Relaxed point defects in Al4C2SeS (I-4)

Each is one defect in a periodic cell, named by the atoms that it adds and removes. Nearby atoms may have rearranged, and its site needn't be the most stable one. Unless it was free, the lattice is the bulk crystal's, which may come from another functional.

Ca in place of one Al atom (Al31C16CaS8Se8, charge -1), loosely relaxed in r2SCAN:
64
Lattice="-10.1978 0 0 0 -10.1978 0 -5.0989 -5.0989 9.7406" pbc="T T T"
Al -0.906 -1.357 1.147
Al -4.208 -8.95 1.233
Al -5.928 -6.344 1.227
Al -9.309 -3.852 1.226
Al -4.237 -3.867 1.24
Al -5.903 -1.273 1.238
Al -0.894 -6.255 1.279
Ca -9.356 -9.039 1.354
S -2.519 -10.189 2.427
C -5.077 -7.647 2.433
S -7.618 -5.079 2.439
S -2.595 -5.052 2.445
C -10.19 -2.56 2.421
C -5.061 -2.571 2.434
S -7.424 -10.346 2.561
C -10.348 -7.363 2.619
Al -8.869 -11.911 3.619
Al -3.778 -11.881 3.618
Al -6.371 -8.515 3.634
Al -3.809 -6.768 3.641
Al -11.494 -3.402 3.629
Al -6.379 -3.401 3.627
Al -11.532 -8.392 3.682
Al -8.925 -6.699 3.685
Se -10.187 -10.177 4.816
C -7.646 -7.647 4.846
C -12.737 -12.738 4.873
Se -5.058 -10.211 4.886
C -2.604 -7.622 4.918
Se -5.099 -5.088 4.888
Se -10.219 -5.03 4.929
C -7.636 -2.567 4.876
Al -11.867 -11.487 6.1
Al -6.771 -11.51 6.1
Al -8.502 -8.904 6.082
Al -3.417 -8.91 6.12
Al -11.894 -6.387 6.12
Al -6.801 -6.408 6.092
Al -8.528 -3.779 6.112
Al -3.401 -3.781 6.122
S -5.115 -7.715 7.239
S -5.092 -12.756 7.316
S -10.177 -12.723 7.302
C -12.73 -10.195 7.298
C -7.644 -10.206 7.28
S -10.201 -7.659 7.282
C -12.747 -5.094 7.309
C -7.701 -5.119 7.253
Al -6.378 -14.524 8.438
Al -14.082 -6.024 8.422
Al -11.447 -14.429 8.507
Al -14.03 -11.057 8.501
Al -8.93 -11.064 8.496
Al -11.432 -9.347 8.499
Al -6.342 -9.343 8.472
Al -8.964 -5.969 8.472
C -5.241 -5.349 9.545
Se -7.616 -12.756 9.728
Se -12.632 -12.663 9.684
C -10.173 -10.197 9.731
C -5.094 -10.18 9.724
Se -12.721 -7.653 9.724
Se -7.708 -7.702 9.703
C -10.18 -5.101 9.732

Ca in place of one Al atom (Al31C16CaS8Se8, charge +1), loosely relaxed in r2SCAN:
64
Lattice="-10.1978 0 0 0 -10.1978 0 -5.0989 -5.0989 9.7406" pbc="T T T"
C -5.072 -10.198 0.015
Se -2.464 -7.682 0.024
Se -7.63 -7.632 0.038
C -10.184 -5.079 0.007
Se -7.601 -2.567 0.003
Al -4.204 -8.958 1.247
Al -5.935 -6.374 1.234
Al -9.282 -3.858 1.241
Al -4.26 -3.864 1.249
Al -0.928 -1.439 1.196
Ca -9.779 -8.964 1.288
Al -0.947 -6.167 1.293
Al -5.933 -1.24 1.269
S -2.454 -10.176 2.428
C -5.074 -7.666 2.439
C -10.176 -2.585 2.441
C -5.07 -2.553 2.448
S -7.585 -10.264 2.456
S -7.604 -5.088 2.451
S -2.599 -5.062 2.48
C -10.379 -7.306 2.73
Al -8.858 -11.887 3.607
Al -3.777 -11.901 3.647
Al -6.389 -8.555 3.603
Al -6.376 -3.396 3.646
Al -3.835 -6.788 3.666
Al -8.813 -6.686 3.718
Al -11.482 -3.401 3.653
Al -11.563 -8.478 3.794
C -12.724 -12.746 4.889
Se -10.184 -10.189 4.857
Se -5.072 -10.219 4.872
C -7.607 -7.675 4.866
Se -10.216 -5.077 4.901
Se -5.092 -5.088 4.899
C -7.644 -2.556 4.874
C -2.624 -7.621 4.958
Al -11.871 -11.504 6.131
Al -6.77 -11.509 6.098
Al -8.488 -8.91 6.103
Al -3.429 -8.937 6.147
Al -11.875 -6.399 6.15
Al -6.776 -6.416 6.094
Al -8.531 -3.776 6.099
Al -3.387 -3.796 6.128
C -7.711 -5.135 7.245
S -5.084 -12.77 7.322
S -10.179 -12.744 7.328
C -12.74 -10.218 7.323
C -7.628 -10.214 7.295
S -10.193 -7.672 7.295
S -5.108 -7.687 7.286
C -12.713 -5.084 7.323
Al -6.392 -14.464 8.358
Al -13.986 -6.068 8.41
Al -14.017 -11.078 8.541
Al -8.917 -11.067 8.499
Al -11.428 -9.367 8.502
Al -6.33 -9.357 8.483
Al -8.98 -5.969 8.482
Al -11.445 -14.419 8.55
C -5.273 -5.426 9.486
C -10.171 -10.225 9.737
Se -7.704 -7.704 9.701

Ca in place of one Al atom (Al31C16CaS8Se8, atomic moments summing to 0.5 μB), loosely relaxed in r2SCAN:
64
Lattice="-10.1978 0 0 0 -10.1978 0 -5.0989 -5.0989 9.7406" pbc="T T T"
Al -4.202 -8.949 1.233
Al -5.928 -6.356 1.223
Al -9.292 -3.852 1.227
Al -4.246 -3.862 1.238
Al -0.918 -1.399 1.168
Al -5.912 -1.253 1.245
Ca -9.57 -9.008 1.324
Al -0.923 -6.205 1.277
S -2.483 -10.182 2.422
C -5.071 -7.653 2.43
S -7.61 -5.081 2.438
C -10.18 -2.569 2.425
C -5.062 -2.557 2.434
S -7.503 -10.3 2.497
S -2.592 -5.054 2.458
C -10.369 -7.32 2.676
Al -8.86 -11.895 3.607
Al -3.773 -11.888 3.627
Al -6.379 -8.53 3.611
Al -11.482 -3.4 3.638
Al -6.372 -3.395 3.63
Al -11.547 -8.437 3.735
Al -3.819 -6.775 3.65
Al -8.869 -6.68 3.706
Se -10.179 -10.177 4.828
C -7.624 -7.656 4.85
C -12.726 -12.739 4.875
Se -5.066 -10.217 4.866
C -2.61 -7.621 4.932
Se -5.093 -5.084 4.886
Se -10.211 -5.043 4.916
C -7.635 -2.556 4.867
Al -11.864 -11.492 6.109
Al -6.768 -11.505 6.092
Al -8.49 -8.903 6.087
Al -3.423 -8.923 6.123
Al -11.88 -6.39 6.126
Al -6.785 -6.407 6.086
Al -8.527 -3.772 6.099
Al -3.39 -3.787 6.117
C -7.702 -5.121 7.241
S -5.084 -12.761 7.314
S -10.175 -12.728 7.31
C -12.731 -10.204 7.303
C -7.632 -10.207 7.282
S -10.193 -7.661 7.281
S -5.107 -7.702 7.25
C -12.727 -5.088 7.31
Al -6.382 -14.486 8.388
Al -14.031 -6.052 8.4
Al -11.443 -14.421 8.522
Al -14.019 -11.064 8.514
Al -8.922 -11.062 8.491
Al -11.425 -9.355 8.493
Al -6.332 -9.345 8.47
Al -8.967 -5.962 8.468
C -5.26 -5.396 9.499
C -10.171 -15.293 9.736
Se -7.585 -12.761 9.736
Se -12.683 -12.701 9.73
C -15.284 -10.176 9.729
C -10.169 -10.207 9.729
Se -12.708 -7.657 9.724
Se -7.701 -7.698 9.698

N in place of one S atom (Al32C16NS7Se8, charge +1), relaxed in r2SCAN:
64
Lattice="-10.1978 0 0 0 -10.1978 0 -5.0989 -5.0989 9.7406" pbc="T T T"
Se -2.544 -7.673 0.041
C -5.102 -5.184 0.032
C -10.17 -5.078 0.001
Al -4.279 -8.964 1.204
Al -9.324 -8.924 1.229
Al -6.009 -6.389 1.246
Al -0.836 -6.336 1.233
Al -9.31 -3.821 1.222
Al -5.961 -1.246 1.218
Al -4.316 -3.934 1.298
Al -0.771 -1.122 1.338
S -7.656 -10.193 2.432
S -2.563 -10.235 2.399
C -5.147 -7.692 2.441
C -10.189 -7.641 2.433
S -7.672 -5.103 2.445
S -2.537 -5.07 2.422
C -10.217 -2.535 2.429
C -5.106 -2.546 2.433
Al -3.814 -11.883 3.634
Al -8.906 -11.83 3.647
Al -11.485 -8.504 3.619
Al -3.84 -6.794 3.583
Al -11.518 -3.389 3.647
Al -6.423 -3.407 3.611
Al -6.437 -8.527 3.687
Al -8.899 -6.816 3.665
C -2.571 -7.641 4.829
C -7.665 -2.549 4.842
C -12.748 -12.71 4.885
Se -5.081 -10.191 4.893
Se -10.179 -10.109 4.938
C -7.686 -7.665 4.946
Se -10.212 -5.124 4.903
Se -5.105 -5.087 4.856
Al -12.133 -6.193 5.908
Al -6.78 -11.519 6.08
Al -11.855 -11.446 6.105
Al -3.381 -8.864 6.13
Al -6.792 -6.374 6.103
Al -8.514 -3.767 6.107
Al -3.47 -3.709 6.127
Al -8.512 -8.809 6.359
S -10.204 -12.751 7.293
S -5.091 -12.715 7.324
C -7.632 -10.293 7.306
C -12.614 -10.088 7.32
S -5.105 -7.645 7.316
C -12.804 -5.059 7.293
C -7.667 -5.079 7.285
N -9.492 -7.877 7.858
Al -9.082 -5.956 8.333
Al -6.317 -9.436 8.446
Al -11.473 -14.412 8.471
Al -6.382 -14.431 8.501
Al -8.931 -11.129 8.526
Al -13.944 -10.961 8.51
Al -11.172 -9.208 8.458
Al -14.063 -5.979 8.494
Se -8.08 -7.899 9.336
Se -12.769 -12.746 9.711
Se -12.689 -7.636 9.693
C -10.229 -5.104 9.683
C -5.108 -5.095 9.726

N in place of one S atom (Al32C16NS7Se8, atomic moments summing to 0.3 μB), loosely relaxed in r2SCAN:
64
Lattice="-10.1978 0 0 0 -10.1978 0 -5.0989 -5.0989 9.7406" pbc="T T T"
C -5.101 -10.179 0.003
C -10.189 -10.132 0.028
C -0.021 -5.005 0.026
Se -2.563 -2.457 0.018
C -5.022 -4.987 0.148
Al -9.331 -8.866 1.236
Al -4.24 -8.902 1.227
Al -0.893 -6.251 1.236
Al -9.293 -3.754 1.225
Al -5.985 -1.228 1.224
Al -5.907 -6.262 1.322
Al -4.227 -3.714 1.329
Al -0.851 -1.168 1.275
S -7.644 -10.126 2.417
S -2.542 -10.108 2.443
C -10.206 -7.555 2.405
C -5.076 -7.611 2.456
S -7.642 -5.026 2.465
S -2.536 -5.014 2.473
C -10.176 -2.477 2.457
C -5.101 -2.432 2.491
Al -8.892 -11.795 3.647
Al -6.397 -8.466 3.619
Al -11.493 -8.416 3.609
Al -8.899 -6.722 3.61
Al -3.793 -6.71 3.637
Al -6.39 -3.321 3.649
Al -3.792 -11.78 3.662
Al -11.477 -3.326 3.672
Se -10.186 -10.04 4.85
C -7.634 -7.566 4.848
C -7.638 -12.657 4.888
C -12.73 -12.634 4.888
Se -5.109 -10.111 4.881
C -12.743 -7.585 4.88
Se -10.183 -5.095 4.904
Se -5.09 -5.021 4.874
Al -11.855 -11.351 6.132
Al -6.775 -11.415 6.131
Al -8.418 -8.851 6.07
Al -3.457 -8.788 6.134
Al -6.762 -6.351 6.11
Al -11.997 -6.254 6.062
Al -8.421 -3.769 6.096
Al -3.405 -3.685 6.126
S -10.322 -13.088 7.067
S -5.119 -12.695 7.321
C -12.921 -10.146 7.266
C -7.58 -10.077 7.318
S -5.114 -7.558 7.316
C -12.829 -5.057 7.321
C -7.588 -5.051 7.3
N -10.417 -11.461 7.535
Al -11.48 -14.485 8.505
Al -6.325 -14.38 8.519
Al -14.156 -10.995 8.487
Al -8.929 -10.849 8.508
Al -11.443 -10.071 8.486
Al -6.323 -9.211 8.522
Al -8.9 -5.849 8.498
Al -14.057 -5.95 8.554
Se -12.698 -12.658 9.714
Se -7.699 -12.675 9.681
Se -12.685 -7.638 9.674

N in place of one S atom (Al64C32NS15Se16, charge -1), relaxed in r2SCAN:
128
Lattice="0 -10.1978 -9.7406 -10.1978 0 -9.7406 10.1978 0 -9.7406" pbc="T T T"
Al -1.284 -8.522 -25.593
Se 0.017 -10.189 -24.354
Se 5.08 -10.191 -24.343
C -2.473 -7.647 -24.314
C 2.473 -7.648 -24.314
Al -3.378 -8.89 -23.123
Al 1.437 -8.684 -22.925
Al -1.438 -6.612 -22.926
C -2.466 -10.126 -21.917
C 2.476 -10.113 -21.912
S -5.09 -7.653 -21.92
N 0.001 -7.649 -21.915
C -2.476 -5.183 -21.913
C 2.466 -5.171 -21.916
S -0.004 -2.557 -21.915
Al -1.035 -9.086 -20.907
Al 1.035 -6.211 -20.907
Al -6.332 -9.341 -20.732
Al 3.815 -9.323 -20.709
Al -3.814 -5.974 -20.709
Al -1.238 -4.27 -20.71
C -5.085 -10.193 -19.483
C 5.09 -10.194 -19.485
C -0.003 -10.121 -19.514
Se -2.54 -7.665 -19.479
Se 2.541 -7.631 -19.48
C 0.003 -5.175 -19.514
C -5.09 -5.102 -19.485
C 5.085 -5.102 -19.483
Se 2.544 -2.569 -19.492
Al -9.335 -8.95 -18.251
Al 0.857 -3.904 -18.279
Al -0.86 -1.266 -18.254
Al 5.962 -8.953 -18.241
Al -4.244 -8.944 -18.229
Al 0.874 -8.93 -18.24
Al -0.873 -6.366 -18.24
Al 4.245 -6.352 -18.229
Al -5.962 -6.344 -18.241
Al -4.235 -3.85 -18.243
C 0.002 -2.579 -17.066
S -2.558 -10.196 -17.035
S 2.56 -10.195 -17.036
C -5.128 -7.65 -17.023
C 0 -7.648 -17.026
C 5.128 -7.646 -17.023
S -2.56 -5.102 -17.036
S 2.558 -5.101 -17.035
Al -8.914 -6.773 -15.852
Al -6.402 -3.413 -15.851
Al -1.306 -3.414 -15.852
Al -3.796 -1.686 -15.851
Al 1.298 -1.694 -15.864
Al -6.455 -8.504 -15.812
Al -1.305 -8.511 -15.842
Al 3.813 -8.509 -15.839
Al -3.812 -6.788 -15.84
Al 1.305 -6.786 -15.842
Al 6.455 -6.793 -15.813
Al 3.8 -3.404 -15.837
C 2.555 -7.65 -14.603
C -2.556 -7.647 -14.603
Se -5.107 -5.099 -14.601
Se 0.003 -5.094 -14.602
Se 5.118 -5.104 -14.603
Se 10.181 -5.108 -14.613
C -7.651 -2.558 -14.604
C 7.653 -2.563 -14.605
C -2.547 -2.541 -14.605
C 2.544 -2.535 -14.604
Se -5.09 -0.001 -14.601
Al -3.42 -8.894 -13.362
Al 1.694 -8.904 -13.369
Al -6.819 -6.406 -13.382
Al -1.694 -6.393 -13.369
Al 3.42 -6.402 -13.363
Al 6.86 -3.876 -13.372
Al -8.522 -3.835 -13.383
Al -3.42 -3.78 -13.361
Al 1.694 -3.785 -13.36
Al -6.778 -1.32 -13.36
Al -1.676 -1.264 -13.384
Al 3.338 -1.223 -13.372
S -5.107 -7.644 -12.178
S 0 -7.649 -12.177
C -2.554 -5.09 -12.175
C 2.557 -5.095 -12.174
S 5.099 -2.55 -12.192
S -5.098 -2.55 -12.162
S 0.003 -2.542 -12.175
C -7.644 -0.008 -12.175
C 7.64 -0.004 -12.174
Al -1.253 -9.342 -10.983
Al -3.865 -5.955 -10.991
Al 1.253 -5.954 -10.983
Al -6.422 -4.309 -10.979
Al -1.244 -4.228 -10.99
Al 3.871 -4.229 -10.993
Al -8.953 -0.871 -10.989
Al 6.326 -0.871 -10.992
Al -3.775 -0.79 -10.979
Al 1.238 -0.829 -10.969
Se 2.556 -7.65 -9.752
Se -2.554 -7.645 -9.751
Se 7.648 -2.558 -9.755
Se -2.543 -2.53 -9.752
Se 2.55 -2.541 -9.755
C 0.001 -5.093 -9.745
Al -0.862 -6.345 -8.509
Al -4.244 -3.845 -8.514
Al 0.861 -3.833 -8.513
Al -5.954 -1.253 -8.514
Al -0.856 -1.195 -8.538
Al 4.235 -1.248 -8.502
C 0 -7.648 -7.321
S -2.548 -5.091 -7.318
S 2.546 -5.088 -7.318
C -5.099 -2.549 -7.304
C -0.002 -2.52 -7.325
C 5.099 -2.549 -7.305
S -7.651 -0.008 -7.317
S 7.652 -0.011 -7.318
Al -1.298 -3.404 -6.123
Al -3.8 -1.694 -6.096
Al 1.307 -1.686 -6.111
Se -0.002 -0.006 -4.862
Al -1.694 -1.314 -3.619
C -0.001 -0.006 -0.005

P in place of one Se atom (Al32C16PS8Se7, charge +1, atomic moments summing to 1.1 μB), relaxed in r2SCAN:
64
Lattice="-10.1978 0 0 0 -10.1978 0 -5.0989 -5.0989 9.7406" pbc="T T T"
Al -9.333 -8.955 1.243
Al -4.225 -8.955 1.235
Al -0.861 -6.352 1.235
Al -5.957 -6.346 1.233
Al -4.237 -3.854 1.238
Al -9.307 -3.838 1.245
Al -5.963 -1.252 1.239
Al -0.87 -1.237 1.239
S -7.657 -10.196 2.442
S -2.549 -10.201 2.429
C -10.193 -7.65 2.426
C -5.09 -7.647 2.42
S -7.644 -5.095 2.433
S -2.545 -5.101 2.421
C -5.102 -2.554 2.428
C -10.204 -2.534 2.443
Al -3.804 -11.874 3.609
Al -6.389 -8.52 3.61
Al -8.899 -6.779 3.616
Al -3.788 -6.791 3.62
Al -11.5 -3.43 3.623
Al -6.399 -3.409 3.631
Al -8.912 -11.867 3.694
Al -11.467 -8.535 3.676
P -10.218 -10.19 4.845
C -7.644 -7.652 4.845
C -2.556 -2.552 4.848
Se -5.096 -10.198 4.864
C -2.551 -7.636 4.866
Se -10.195 -5.101 4.869
Se -5.1 -5.104 4.864
C -7.637 -2.56 4.881
Al -11.855 -11.487 6.075
Al -6.772 -11.506 6.11
Al -8.527 -8.937 6.069
Al -3.412 -8.887 6.091
Al -11.886 -6.396 6.104
Al -6.789 -6.414 6.123
Al -8.507 -3.803 6.113
Al -3.408 -3.796 6.121
S -10.196 -12.745 7.297
S -5.082 -12.741 7.309
C -12.733 -10.184 7.288
C -7.647 -10.203 7.293
S -10.199 -7.657 7.289
S -5.104 -7.652 7.3
C -12.745 -5.097 7.302
C -7.649 -5.106 7.305
Al -11.443 -14.436 8.494
Al -6.348 -14.437 8.5
Al -14.029 -11.07 8.498
Al -8.948 -11.063 8.493
Al -11.435 -9.325 8.495
Al -6.346 -9.329 8.49
Al -14.048 -5.958 8.494
Al -8.948 -5.971 8.499
Se -12.74 -12.747 9.737
Se -7.644 -12.749 9.731
C -15.285 -10.182 9.738
C -10.194 -10.197 9.731
Se -7.651 -7.656 9.736
Se -12.749 -7.643 9.734
C -10.201 -5.103 9.737
C -5.096 -5.099 9.735

P in place of one Se atom (Al32C16PS8Se7, charge +3), loosely relaxed in r2SCAN:
64
Lattice="-10.1978 0 0 0 -10.1978 0 -5.0989 -5.0989 9.7406" pbc="T T T"
C -5.106 -10.152 0.019
C -5.062 -5.111 0.023
Se -2.506 -2.553 0.019
Se -7.647 -2.542 0.003
Al -0.821 -6.373 1.138
Al -9.286 -8.964 1.174
Al -4.252 -8.923 1.237
Al -9.313 -3.868 1.203
Al -4.2 -3.857 1.241
Al -0.815 -1.255 1.197
Al -5.94 -1.24 1.232
Al -5.937 -6.336 1.265
S -2.547 -10.229 2.382
C -10.158 -7.672 2.363
S -2.487 -5.174 2.434
S -7.646 -5.125 2.43
C -10.189 -2.557 2.422
C -5.09 -2.563 2.413
S -7.682 -10.199 2.462
C -5.097 -7.668 2.476
Al -11.573 -8.522 3.317
Al -8.749 -1.845 3.482
Al -3.8 -11.919 3.596
Al -8.917 -6.801 3.612
Al -3.763 -6.813 3.595
Al -11.474 -3.463 3.6
Al -6.348 -3.463 3.609
Al -6.436 -8.518 3.654
C -2.591 -2.658 4.793
C -7.609 -2.574 4.845
Se -5.096 -10.212 4.855
C -7.727 -7.689 4.878
Se -5.065 -5.196 4.874
Se -10.176 -5.116 4.855
C -12.486 -7.869 5.018
P -11.407 -9.413 5.646
Al -11.928 -11.678 5.999
Al -6.822 -11.478 6.078
Al -3.622 -8.867 6.148
Al -6.853 -6.41 6.101
Al -3.426 -3.862 6.086
Al -8.492 -3.806 6.088
Al -8.646 -8.817 6.189
Al -11.736 -6.377 6.213
S -10.198 -12.702 7.21
C -12.531 -10.072 7.155
S -5.058 -12.711 7.253
C -7.723 -10.191 7.253
S -5.127 -7.635 7.305
C -12.727 -5.106 7.294
C -7.619 -5.068 7.302
S -10.111 -7.493 7.49
Al -13.984 -11.088 8.426
Al -11.431 -14.425 8.482
Al -6.305 -14.417 8.475
Al -8.967 -11.069 8.484
Al -6.392 -9.35 8.46
Al -14.018 -5.948 8.49
Al -11.343 -9.238 8.588
Al -8.881 -5.863 8.579
C -5.048 -10.192 9.642
Se -7.649 -12.75 9.703
Se -12.691 -12.712 9.697
C -15.267 -5.098 9.707

P in place of one Se atom (Al32C16PS8Se7, atomic moments summing to 0.6 μB), relaxed in r2SCAN:
64
Lattice="-10.1978 0 0 0 -10.1978 0 -5.0989 -5.0989 9.7406" pbc="T T T"
C -10.197 -10.196 0.006
Se -7.643 -7.644 0.004
C -10.188 -5.078 0.001
Se -2.553 -2.547 0.006
C -5.107 -0.001 0.002
Al -9.335 -8.95 1.249
Al -4.228 -8.95 1.238
Al -0.857 -6.35 1.239
Al -5.957 -6.342 1.232
Al -4.241 -3.848 1.234
Al -5.97 -1.25 1.242
Al -0.874 -1.235 1.247
Al -9.317 -3.832 1.25
S -2.557 -10.196 2.437
C -10.194 -7.647 2.436
C -5.094 -7.643 2.425
S -7.649 -5.09 2.434
S -2.546 -5.098 2.423
C -5.107 -2.551 2.43
S -7.658 -10.192 2.454
C -10.206 -2.531 2.453
Al -3.803 -11.886 3.618
Al -6.396 -8.499 3.622
Al -8.893 -6.786 3.628
Al -3.791 -6.784 3.621
Al -11.512 -3.416 3.629
Al -6.406 -3.407 3.631
Al -8.929 -11.86 3.706
Al -11.462 -8.535 3.686
C -7.641 -12.754 4.886
P -10.222 -10.179 4.876
Se -5.101 -10.196 4.867
C -7.64 -7.641 4.863
C -2.555 -7.63 4.87
Se -10.197 -5.094 4.874
Se -5.102 -5.097 4.871
C -2.567 -2.557 4.861
Al -11.855 -11.478 6.041
Al -8.534 -8.942 6.037
Al -6.782 -11.502 6.119
Al -3.41 -8.882 6.098
Al -11.892 -6.391 6.111
Al -6.79 -6.406 6.111
Al -8.506 -3.798 6.123
Al -3.413 -3.794 6.109
S -10.199 -12.747 7.304
S -5.09 -12.738 7.318
C -12.735 -10.184 7.29
C -7.65 -10.193 7.298
S -10.206 -7.645 7.297
S -5.102 -7.647 7.309
C -12.752 -5.091 7.309
C -7.646 -5.104 7.313
Al -11.447 -14.43 8.496
Al -6.349 -14.436 8.507
Al -14.03 -11.065 8.497
Al -8.95 -11.058 8.488
Al -11.436 -9.324 8.489
Al -6.352 -9.326 8.492
Al -14.052 -5.954 8.5
Al -8.952 -5.969 8.498
Se -7.645 -12.744 9.738
C -10.196 -10.194 9.732
Se -12.753 -7.642 9.738

P in place of one Se atom (Al32C16PS8Se7, charge +2, atomic moments summing to 0.6 μB), loosely relaxed in r2SCAN:
64
Lattice="-10.1978 0 0 0 -10.1978 0 -5.0989 -5.0989 9.7406" pbc="T T T"
C -10.182 -10.199 0.01
Se -2.548 -7.674 0.02
Se -7.651 -7.63 -0.001
C -5.098 -5.09 -0.001
Se -7.627 -2.553 0.005
Se -2.549 -2.519 0.024
Al -4.415 -8.775 1.095
Al -5.993 -6.295 1.25
Al -0.875 -6.329 1.223
Al -9.298 -3.914 1.197
Al -4.237 -3.839 1.235
Al -0.743 -1.338 1.212
Al -9.332 -8.937 1.25
Al -5.964 -1.227 1.265
C -10.15 -7.582 2.43
C -5.131 -7.617 2.44
S -7.627 -5.087 2.441
S -2.566 -5.115 2.412
C -10.161 -2.672 2.395
C -5.085 -2.533 2.437
S -7.668 -10.189 2.451
S -2.044 -10.376 2.832
Al -8.947 -11.927 3.609
Al -6.405 -8.534 3.623
Al -3.821 -6.755 3.625
Al -8.852 -6.729 3.63
Al -11.485 -3.494 3.597
Al -6.414 -3.371 3.627
Al -3.8 -11.935 3.67
Al -11.425 -8.25 3.733
P -10.675 -10.402 4.443
C -7.672 -12.723 4.866
Se -5.066 -10.192 4.852
C -7.628 -7.632 4.862
C -2.59 -7.567 4.9
Se -10.185 -5.102 4.897
Se -5.104 -5.067 4.853
C -2.554 -2.643 4.869
Al -11.949 -11.541 6.14
Al -6.795 -11.48 6.078
Al -3.413 -8.871 6.111
Al -11.892 -6.362 6.138
Al -6.759 -6.371 6.12
Al -8.506 -3.781 6.113
Al -8.429 -8.776 6.19
Al -3.431 -3.828 6.169
S -10.205 -12.721 7.287
S -5.11 -12.745 7.294
C -12.758 -10.193 7.297
C -7.681 -10.194 7.279
S -10.205 -7.68 7.277
S -5.106 -7.642 7.312
C -12.745 -5.098 7.344
C -7.645 -5.088 7.304
Al -6.34 -14.451 8.512
Al -11.456 -14.41 8.505
Al -14.065 -11.077 8.479
Al -8.97 -11.058 8.498
Al -11.457 -9.345 8.504
Al -6.361 -9.314 8.488
Al -14.036 -5.971 8.522
Al -8.933 -5.956 8.497
C -5.114 -10.213 9.697
C -10.196 -5.1 9.738

P in place of one Se atom (Al64C32PS16Se15, charge -1), relaxed in r2SCAN:
128
Lattice="0 -10.1978 -9.7406 -10.1978 0 -9.7406 10.1978 0 -9.7406" pbc="T T T"
Al -1.228 -8.576 -25.519
C 2.549 -7.656 -24.35
C -2.539 -7.65 -24.349
Al 1.623 -8.969 -23.186
Al -3.391 -8.899 -23.114
Al -1.688 -6.408 -23.105
C 2.551 -10.194 -21.918
S -0.001 -7.634 -21.911
C 2.546 -5.102 -21.913
Al -6.342 -9.333 -20.723
Al -1.243 -9.337 -20.743
Al 3.845 -9.343 -20.728
Al -3.852 -5.96 -20.723
Al 1.237 -5.964 -20.725
Al -1.252 -4.238 -20.719
C -5.095 -10.196 -19.482
Se -7.647 -7.649 -19.481
Se -2.548 -7.648 -19.486
Se 2.549 -7.649 -19.483
C -0.002 -5.095 -19.477
C 5.099 -5.098 -19.478
C 0 0.001 -19.471
Al -9.336 -8.953 -18.22
Al 5.964 -8.96 -18.237
Al -4.238 -8.944 -18.245
Al 0.859 -8.949 -18.248
Al 4.24 -6.351 -18.239
Al -5.96 -6.348 -18.242
Al -0.864 -6.345 -18.242
Al -4.238 -3.85 -18.242
Al 0.854 -3.843 -18.234
Al -0.861 -1.244 -18.22
S -7.633 -10.196 -17.053
C 5.102 -7.652 -17.045
C -5.097 -7.645 -17.045
C -0.002 -7.649 -17.047
C 10.196 -7.646 -17.042
S -2.552 -5.1 -17.046
S 2.547 -5.1 -17.048
C 0.002 -2.55 -17.041
Al -6.41 -8.509 -15.859
Al -1.305 -8.508 -15.853
Al 1.3 -6.786 -15.851
Al 6.421 -6.805 -15.853
Al 3.776 -3.393 -15.853
Al -3.788 -1.689 -15.859
Al 3.801 -8.509 -15.848
Al -8.895 -6.805 -15.85
Al -3.802 -6.781 -15.848
Al -6.396 -3.416 -15.848
Al -1.302 -3.393 -15.849
Al 1.228 -1.621 -15.778
Se 0 -10.196 -14.612
C -2.551 -7.648 -14.609
C 2.549 -7.647 -14.609
Se -5.099 -5.099 -14.599
Se -0.001 -5.1 -14.613
Se 5.099 -5.099 -14.627
C -7.647 -2.549 -14.609
C -2.55 -2.541 -14.61
C 2.539 -2.548 -14.608
P 0 0.001 -14.611
Al -3.412 -8.899 -13.371
Al 1.689 -8.895 -13.369
Al -6.804 -6.418 -13.368
Al -1.689 -6.394 -13.373
Al 3.416 -6.393 -13.375
Al -8.509 -3.803 -13.373
Al -3.394 -3.779 -13.368
Al 1.688 -3.79 -13.364
Al 6.782 -3.804 -13.375
Al -6.786 -1.298 -13.371
Al 3.391 -1.299 -13.373
Al -1.623 -1.228 -13.445
S -5.098 -7.65 -12.175
S 0.001 -7.648 -12.175
S 5.099 -7.646 -12.18
C -2.547 -5.095 -12.173
C 2.551 -5.1 -12.175
C 7.646 -5.097 -12.175
S 0.001 -2.564 -12.171
S 5.098 -2.552 -12.18
S -5.1 -2.549 -12.175
C -7.649 0.001 -12.172
C -2.551 -0.004 -12.178
C 7.649 -0.001 -12.171
Al -1.247 -9.338 -10.973
Al -3.849 -5.958 -10.981
Al 1.252 -5.959 -10.978
Al -6.349 -4.239 -10.981
Al -1.237 -4.233 -10.984
Al 3.852 -4.237 -10.982
Al -8.951 -0.86 -10.973
Al -3.845 -0.854 -10.987
Al 1.243 -0.861 -11.002
Al 6.342 -0.865 -10.981
Se -2.549 -7.648 -9.739
C 0.001 -5.102 -9.736
C 5.099 -5.099 -9.74
Se -7.648 -2.549 -9.739
Se -2.548 -2.548 -9.742
Se 2.548 -2.549 -9.745
Se 7.648 -2.549 -9.74
C 0 0 -9.747
C 5.095 -0.001 -9.741
Al -0.854 -6.354 -8.494
Al 0.864 -3.852 -8.501
Al -4.24 -3.847 -8.498
Al 4.238 -1.253 -8.504
Al -5.963 -1.238 -8.497
Al -0.859 -1.248 -8.508
S -2.548 -5.098 -7.308
S 2.552 -5.098 -7.306
C 5.096 -2.552 -7.305
C -5.103 -2.545 -7.304
C 0.001 -2.547 -7.306
S -2.549 0.001 -7.308
S 2.549 -0.001 -7.308
S 7.633 -0.003 -7.312
Al -1.3 -3.412 -6.11
Al -3.801 -1.688 -6.108
Al 1.304 -1.688 -6.112
Se 0.002 -5.097 -4.872
C -2.549 -2.549 -4.869
Se -5.098 0 -4.871
Se 5.099 0.001 -4.871
Al -1.689 -1.301 -3.628
S -0.001 -2.549 -2.434
